Relaxed structures from a DFT study of interstitial B at the coincidence interface of B20 CoSi(001) with O-terminated α-quartz SiO2(0001)

They can include metastable forms and reference structures, such as a clean host or a free molecule. Learned potentials proposed many of the starting structures, and made any amorphous part.

A slab (Co81O84Si116, net moment 17.3 μB), relaxed in r2SCAN with the first 53 atoms held:
281
Lattice="8.7644 0 0 -4.3822 17.5288 0 0 0 35.24" pbc="T T F"
Si 1.779 1.91 15.223
Si 1.935 6.838 15.227
Si 5.923 9.866 15.174
Si 1.665 12.05 15.224
Si -2.712 14.77 15.237
Si 5.79 0.029 15.268
Si 5.902 5.007 15.296
O 5.599 11.293 15.894
O 2.257 5.487 15.989
O 2.32 0.68 16.086
O -2.026 13.551 16.119
O 5.605 1.396 16.151
O 0.958 2.953 16.174
O -3.425 15.816 16.23
O 1.158 16.252 16.186
O 5.63 6.295 16.271
O 6.083 8.739 16.335
O 1.351 13.187 16.349
O 1.503 8 16.36
O 1.635 10.843 16.373
O 6.093 3.86 16.478
Si -2.283 12.115 17.011
Si 5.41 2.585 17.376
Si 5.689 7.503 17.513
Co 2.191 9.478 17.699
Si 1.246 11.928 17.727
Si 1.324 3.064 17.773
Si 1.353 16.142 17.834
Si -3.097 16.15 17.826
Co 2.169 0.791 17.932
Co 6.529 5.221 17.875
Co 2.159 5.287 17.875
Si 1.224 7.343 17.906
Co -2.199 9.685 18.043
Co 2.145 14.01 18.05
Co 6.538 0.801 18.093
Co -2.212 14.024 18.121
Si -0.047 0.686 18.599
Si -0.047 5.081 18.567
Si -0.059 9.455 18.641
Si 4.325 13.792 18.649
Co 3.506 2.916 18.703
Si 4.292 5.077 18.677
Si 4.324 9.534 18.676
Co -0.844 11.763 18.687
Si 4.316 0.619 18.761
Co 7.871 2.94 18.836
Co -0.959 7.318 18.767
Co 3.523 7.393 18.766
Si -0.055 13.936 18.759
Co 3.342 11.687 18.855
Co -0.933 16.084 18.909
Co 3.48 16.097 18.883
O 3.84 3.498 6.546
O -0.723 5.865 6.543
O -0.022 9.662 6.478
O 3.48 8.787 6.623
O -0.01 11.022 6.605
O -0.356 16.07 6.561
O 7.159 1.309 6.724
O 3.463 12.828 6.753
O 6.417 2.295 7.756
O 1.085 4.47 7.856
O 2.402 5.061 7.997
Si -0.163 5.598 8.024
O 1.018 14.393 7.992
O 2.346 14.982 7.961
Si 3.543 3.817 8.106
Si 3.419 13.684 8.104
Si -0.126 15.623 8.09
Si 3.266 9.018 8.226
Si 0.23 10.374 8.181
Si 7.657 1.372 8.266
O 1.782 9.756 8.306
O 0.31 1.99 8.63
O 4.794 14.406 8.553
O 4.733 9.6 8.713
O -1.231 9.804 8.729
O 0.483 6.883 8.77
O -1.407 14.958 8.8
O 2.896 2.592 8.95
O 4.789 4.447 8.912
O 7.444 4.974 8.972
O 0.402 11.7 9.134
O 0.425 16.801 9.052
O 3.045 7.691 9.15
O 7.346 0.17 9.284
O 2.935 12.727 9.323
Si 6.146 9.581 9.563
Si -2.76 14.612 9.593
Si 1.514 2.21 9.69
Si 6.128 4.558 9.803
Si 1.664 7.19 9.824
Si 1.654 17.113 10.041
Si 1.618 12.181 10.074
O 6.348 8.159 10.326
O 1.686 0.843 10.509
O 6.433 3.131 10.525
O -2.496 13.281 10.47
O -3.152 15.786 10.629
O 1.139 3.374 10.745
O 5.928 10.7 10.723
O 1.949 5.907 10.753
O 1.117 8.386 10.771
O 2.106 15.776 10.822
O 2.123 10.906 10.946
O 5.847 5.655 10.967
O 5.538 0.706 11.1
O 1.061 13.332 11.072
Si 6.052 7.147 11.538
Si -2.807 12.103 11.504
Si -2.988 17.131 11.482
Si 1.459 4.662 11.642
Si 5.973 2.133 11.715
Si 1.496 9.633 11.699
Si 1.552 14.661 11.843
O 4.7 7.628 12.296
O 4.567 12.392 12.301
O 4.405 17.314 12.349
O 0.081 4.997 12.421
O 0.1 10.051 12.379
O 4.711 2.763 12.492
O -1.697 17.04 12.451
O -1.51 7.101 12.649
O 0.294 15.261 12.643
O 7.219 1.914 12.732
O 2.654 4.413 12.696
O -1.658 12.023 12.659
O 2.587 9.211 12.802
O 2.75 14.276 12.862
Si 8.173 0.814 13.445
Si 3.831 8.404 13.394
Si -0.645 11.021 13.399
Si -0.645 16.316 13.418
Si 3.772 3.593 13.496
Si -0.558 6.057 13.451
Si 3.849 13.263 13.452
O 0.695 1.532 14.087
O 0.281 17.456 14.109
O 0.652 6.809 14.218
O 4.755 9.492 14.166
O 0.443 11.911 14.206
O 4.721 4.642 14.307
O 4.954 14.125 14.256
O -1.424 10.057 14.448
O 3.065 2.617 14.548
O 7.291 5.242 14.533
O 3.259 7.36 14.471
O 3.067 12.246 14.473
O -1.488 15.452 14.487
O 7.265 0.06 14.58
Co 1.252 2.034 20.024
Si 6.476 4.248 20.008
Si 2.147 4.277 20.017
Co 5.619 6.395 20.034
Si 2.136 8.648 20.029
Co 1.223 10.751 19.994
Co 5.621 2.05 20.086
Co 1.255 6.405 20.056
Si 6.481 8.627 20.069
Co 5.625 10.806 20.118
Si -2.287 12.989 20.098
Si 2.109 13.036 20.115
Co -3.168 15.181 20.121
Si -2.28 17.413 20.116
Si 2.131 17.414 20.125
Co 1.239 15.19 20.169
Si 3.477 2.074 20.885
Si 7.874 2.07 20.901
Co 4.373 4.194 20.947
Si -0.892 6.439 20.86
Si 3.491 6.447 20.877
Si -0.913 10.83 20.863
Si 3.488 10.824 20.914
Si 3.489 15.205 20.947
Co 0.023 4.188 20.968
Co 0.009 8.587 20.969
Co 4.384 8.581 20.978
Co 0.008 12.946 20.999
Co 4.361 12.95 21.035
Si -0.916 15.204 20.968
Co 0.01 17.353 21.042
Co 4.374 17.357 21.031
Co 2.178 5.114 22.217
Co 6.565 5.114 22.182
Co -2.211 9.5 22.23
Co 2.18 9.522 22.214
Co 2.164 0.758 22.251
Co 6.571 0.762 22.27
Si 1.308 2.881 22.302
Si 5.667 2.892 22.29
Si 1.31 7.249 22.268
Si 5.694 7.25 22.278
Si 1.29 11.634 22.313
Si 5.701 11.643 22.337
Co -2.22 13.878 22.27
Co 2.192 13.883 22.28
Si -3.094 16.021 22.341
Si 1.296 16.032 22.37
Si -0.074 5.085 23.086
Si 4.312 5.069 23.093
Co -0.94 7.315 23.128
Co 3.452 7.301 23.131
Si 4.329 9.45 23.123
Si -0.091 9.471 23.101
Si -0.077 13.842 23.131
Si -0.073 0.694 23.164
Si 4.271 0.692 23.172
Co 3.437 2.93 23.17
Co 7.79 2.953 23.154
Co -0.932 11.683 23.183
Co 3.419 11.704 23.19
Si 4.324 13.833 23.172
Co -0.973 16.106 23.182
Co 3.423 16.078 23.206
Co 5.601 2.012 24.413
Co 1.247 6.378 24.406
Co 5.635 6.376 24.412
Si 2.156 8.604 24.438
Co 1.282 10.722 24.421
Co 1.235 2.017 24.457
Si 2.12 4.236 24.495
Si 6.509 4.263 24.527
Si 6.525 8.62 24.512
Co 5.638 10.759 24.471
Co 1.295 15.129 24.469
Co -3.155 15.155 24.49
Si -2.239 12.995 24.571
Si 2.14 12.964 24.634
Si -2.289 17.381 24.614
Si 2.1 17.386 24.602
Si -0.933 15.155 25.202
Si 3.469 2.075 25.344
Si 7.873 2.109 25.301
Co -0.01 4.24 25.332
Co 4.376 4.221 25.341
Si 3.526 6.439 25.311
Si -0.873 6.461 25.309
Co 4.401 8.543 25.34
Co -0.001 8.604 25.291
Co -0.035 13.04 25.322
Si 3.516 10.824 25.357
Si -0.789 10.868 25.437
Co 4.409 12.943 25.4
Si 3.522 15.116 25.408
Co 4.306 17.385 25.366
Co -0.034 17.351 25.455
Co 2.244 9.432 26.542
Co 6.477 1 26.637
Co 2.173 5.157 26.578
Co 6.558 5.204 26.616
Si 1.31 7.335 26.617
Co -2.173 9.514 26.616
Co 2.138 0.795 26.705
Co 2.158 13.722 26.846
Co -2.207 13.922 26.773
Co 2.201 16.276 26.793
Si 1.249 2.964 26.89
Si 5.668 7.298 26.944
Co 1.133 11.484 26.861
Si 5.733 11.61 26.937
Si 5.625 3.084 27.015
Co 0.212 15.159 27.09
Co -3.919 16.029 27.33
Si -0.124 0.847 27.443
Co 7.836 3.014 27.449
Si -1.64 16.284 27.387
Si 4.362 0.894 27.501
Co 3.43 3.018 27.474
Si 4.304 5.169 27.529
Co 3.415 7.303 27.489
Co -0.831 7.356 27.492
Si 4.374 9.432 27.524
Si -0.041 9.504 27.526
Co 3.488 11.563 27.497
Si -0.074 5.094 27.586
Si -0.268 13.034 27.609
Si 4.428 13.633 27.632
Si 2.879 15.206 28.612
Si 1.582 6.373 28.744
Si 1.988 10.357 28.739

A slab (BCo81O84Si116, net moment 18.7 μB), relaxed in r2SCAN with the first 53 atoms held:
282
Lattice="8.7644 0 0 -4.3822 17.5288 0 0 0 35.24" pbc="T T F"
Si 1.779 1.91 15.223
Si 1.935 6.838 15.227
Si 5.923 9.866 15.174
Si 1.665 12.05 15.224
Si -2.712 14.77 15.237
Si 5.79 0.029 15.268
Si 5.902 5.007 15.296
O 5.599 11.293 15.894
O 2.257 5.487 15.989
O 2.32 0.68 16.086
O -2.026 13.551 16.119
O 5.605 1.396 16.151
O 0.958 2.953 16.174
O -3.425 15.816 16.23
O 1.158 16.252 16.186
O 5.63 6.295 16.271
O 6.083 8.739 16.335
O 1.351 13.187 16.349
O 1.503 8 16.36
O 1.635 10.843 16.373
O 6.093 3.86 16.478
Si -2.283 12.115 17.011
Si 5.41 2.585 17.376
Si 5.689 7.503 17.513
Co 2.191 9.478 17.699
Si 1.246 11.928 17.727
Si 1.324 3.064 17.773
Si 1.353 16.142 17.834
Si -3.097 16.15 17.826
Co 2.169 0.791 17.932
Co 6.529 5.221 17.875
Co 2.159 5.287 17.875
Si 1.224 7.343 17.906
Co -2.199 9.685 18.043
Co 2.145 14.01 18.05
Co 6.538 0.801 18.093
Co -2.212 14.024 18.121
Si -0.047 0.686 18.599
Si -0.047 5.081 18.567
Si -0.059 9.455 18.641
Si 4.325 13.792 18.649
Co 3.506 2.916 18.703
Si 4.292 5.077 18.677
Si 4.324 9.534 18.676
Co -0.844 11.763 18.687
Si 4.316 0.619 18.761
Co 7.871 2.94 18.836
Co -0.959 7.318 18.767
Co 3.523 7.393 18.766
Si -0.055 13.936 18.759
Co 3.342 11.687 18.855
Co -0.933 16.084 18.909
Co 3.48 16.097 18.883
O 3.845 3.49 6.537
O -0.763 5.772 6.503
O 3.688 8.13 6.607
O -0.447 11.119 6.557
O -0.413 16.079 6.574
O 7.139 1.266 6.73
O 3.521 12.846 6.784
O 1.089 4.451 7.744
O 6.394 2.262 7.751
O 1.149 9.535 7.783
O 1.086 14.439 7.926
O 2.407 15.053 7.938
O 2.387 5.027 8.04
Si -0.183 5.532 7.991
Si 3.531 3.783 8.1
Si 3.53 8.799 8.069
O 2.455 10.096 8.082
Si -0.074 10.658 8.057
Si 3.467 13.755 8.114
Si -0.098 15.622 8.085
Si 7.648 1.363 8.267
O 4.854 14.468 8.533
O 0.298 1.999 8.614
O 4.865 9.467 8.675
O 0.43 6.811 8.757
O -1.314 9.947 8.799
O -1.333 14.915 8.841
O 2.893 2.53 8.91
O 4.758 4.417 8.935
O 7.415 4.905 8.92
O 0.466 11.813 9.045
O 0.448 16.805 9.043
O 3.002 7.639 9.069
O 7.361 0.18 9.312
O 2.984 12.821 9.344
Si 6.143 9.565 9.646
Si -2.712 14.6 9.602
Si 1.507 2.204 9.67
Si 6.116 4.526 9.794
Si 1.614 7.202 9.77
Si 1.657 12.228 10.038
Si 1.663 17.111 10.048
O 6.434 8.156 10.387
O -2.511 13.23 10.439
O 1.64 0.851 10.52
O 6.431 3.108 10.526
O 1.102 8.467 10.638
O 1.172 3.421 10.678
O -3.09 15.764 10.655
O 1.899 5.985 10.792
O 5.814 10.66 10.798
O 2.122 15.776 10.828
O 5.872 5.642 10.946
O 2.118 10.941 10.901
O 5.528 0.692 11.111
O 1.068 13.344 11.06
Si -2.835 12.092 11.518
Si -2.983 17.126 11.493
Si 1.474 4.68 11.625
Si 6.088 7.115 11.56
Si 1.507 9.651 11.632
Si 5.98 2.114 11.722
Si 1.545 14.668 11.844
O 4.736 7.594 12.314
O 4.554 12.429 12.31
O 0.131 10.047 12.375
O 4.41 17.278 12.365
O 4.734 2.749 12.516
O 0.105 4.938 12.452
O -1.692 17.08 12.461
O 2.694 4.414 12.645
O -1.655 12.007 12.642
O 0.274 15.273 12.621
O 7.239 1.893 12.719
O -1.481 7.052 12.666
O 2.622 9.183 12.696
O 2.72 14.288 12.892
Si 8.181 0.794 13.448
Si 3.841 8.4 13.371
Si -0.636 11.01 13.388
Si -0.649 16.326 13.415
Si 3.78 3.596 13.49
Si -0.537 6.009 13.468
Si 3.833 13.281 13.467
O 0.699 1.52 14.087
O 0.284 17.456 14.11
O 0.655 6.791 14.222
O 4.751 9.492 14.162
O 0.442 11.906 14.204
O 4.72 4.652 14.304
O 4.941 14.137 14.267
O -1.427 10.051 14.434
O 3.053 2.633 14.539
O 7.303 5.21 14.55
O 3.241 7.379 14.456
O 3.068 12.245 14.478
O -1.494 15.452 14.475
O 7.267 0.054 14.585
Co 1.252 2.031 20.024
Si 6.477 4.247 20.007
Si 2.146 4.275 20.016
Co 5.62 6.394 20.03
Si 2.136 8.65 20.026
Co 1.224 10.753 19.992
Co 5.622 2.049 20.087
Co 1.259 6.405 20.051
Si 6.482 8.628 20.067
Co 5.624 10.809 20.117
Si -2.288 12.991 20.099
Si 2.109 13.037 20.116
Co -3.168 15.18 20.124
Si -2.279 17.413 20.119
Si 2.131 17.414 20.127
Co 1.238 15.191 20.171
Si 3.477 2.073 20.886
Si 7.875 2.069 20.902
Co 4.375 4.191 20.946
Si -0.89 6.437 20.855
Si 3.493 6.445 20.872
Si -0.912 10.832 20.86
Si 3.487 10.825 20.914
Co 0.023 4.185 20.961
Co 0.009 8.591 20.964
Co 4.384 8.583 20.973
Co 0.008 12.949 21.001
Co 4.358 12.952 21.04
Si -0.916 15.205 20.971
Si 3.488 15.206 20.95
Co 0.01 17.353 21.045
Co 4.376 17.356 21.036
Co 2.185 5.106 22.21
Co 6.562 5.112 22.179
Co -2.214 9.504 22.223
Co 2.176 9.525 22.215
Co 2.164 0.759 22.256
Co 6.572 0.762 22.273
Si 1.309 2.882 22.303
Si 5.669 2.891 22.292
Si 1.312 7.246 22.25
Si 5.693 7.248 22.271
Si 1.29 11.635 22.315
Si 5.697 11.646 22.335
Co -2.222 13.879 22.273
Co 2.192 13.883 22.285
Si -3.094 16.022 22.35
Si 1.296 16.033 22.375
Si -0.078 5.08 23.073
Si 4.317 5.069 23.091
Co -0.943 7.31 23.107
Co 3.457 7.297 23.12
Si 4.327 9.448 23.115
Si -0.091 9.472 23.09
Si -0.076 13.846 23.136
Si -0.072 0.698 23.17
Si 4.273 0.695 23.178
Co 3.442 2.931 23.173
Co 7.791 2.952 23.155
Co -0.934 11.689 23.178
Co 3.413 11.703 23.203
Si 4.323 13.833 23.183
Co -0.969 16.108 23.188
Co 3.421 16.078 23.209
Co 5.604 2.018 24.42
Co 1.263 6.362 24.367
Co 5.647 6.38 24.413
Si 2.15 8.602 24.404
Co 1.278 10.724 24.441
Co 1.24 2.026 24.465
Si 2.127 4.233 24.5
Si 6.513 4.267 24.534
Si 6.521 8.618 24.486
Co 5.623 10.76 24.463
Co 1.296 15.134 24.476
Co -3.155 15.16 24.5
Si -2.249 13.002 24.576
Si 2.138 12.967 24.642
Si -2.289 17.381 24.621
Si 2.103 17.389 24.607
Si -0.933 15.152 25.208
Si 3.473 2.083 25.349
Si 7.878 2.115 25.301
Co -0.012 4.255 25.337
Si 3.544 6.436 25.297
Si -0.871 6.471 25.286
Co 4.407 8.54 25.347
Co -0.015 8.603 25.274
Co -0.035 13.033 25.326
Co 4.379 4.236 25.352
Si 3.508 10.819 25.379
Si -0.813 10.883 25.385
Co 4.395 12.925 25.419
Si 3.525 15.118 25.414
Co 4.305 17.392 25.369
Co -0.032 17.355 25.465
Si 1.336 7.253 26.472
Co 2.217 9.369 26.514
Co 6.482 1.012 26.642
Co 2.184 5.176 26.595
Co 6.583 5.243 26.635
Co -2.175 9.509 26.59
Co 2.146 0.807 26.711
Co 2.165 13.727 26.848
Co -2.207 13.915 26.79
Co 2.21 16.286 26.8
Si 1.254 2.97 26.898
Co 1.128 11.472 26.922
Si 5.746 11.614 26.945
Si 5.631 3.099 27.016
Si 5.698 7.322 26.951
Co 0.218 15.162 27.096
Co -3.914 16.027 27.332
Si -0.119 0.849 27.443
Si -1.634 16.292 27.381
Si 4.367 0.911 27.508
Co 3.438 3.04 27.48
Co 7.838 3.019 27.455
Si 4.324 5.191 27.539
Co 3.401 7.353 27.53
Si 4.424 9.452 27.511
Si -0.113 9.644 27.458
Co 3.509 11.534 27.543
Si -0.084 5.077 27.593
Co -0.698 7.424 27.557
Si -0.264 13.041 27.604
Si 4.43 13.623 27.659
B 1.449 8.354 28.305
Si 2.881 15.2 28.616
Si 2.029 10.266 28.716
Si 1.554 6.344 28.773
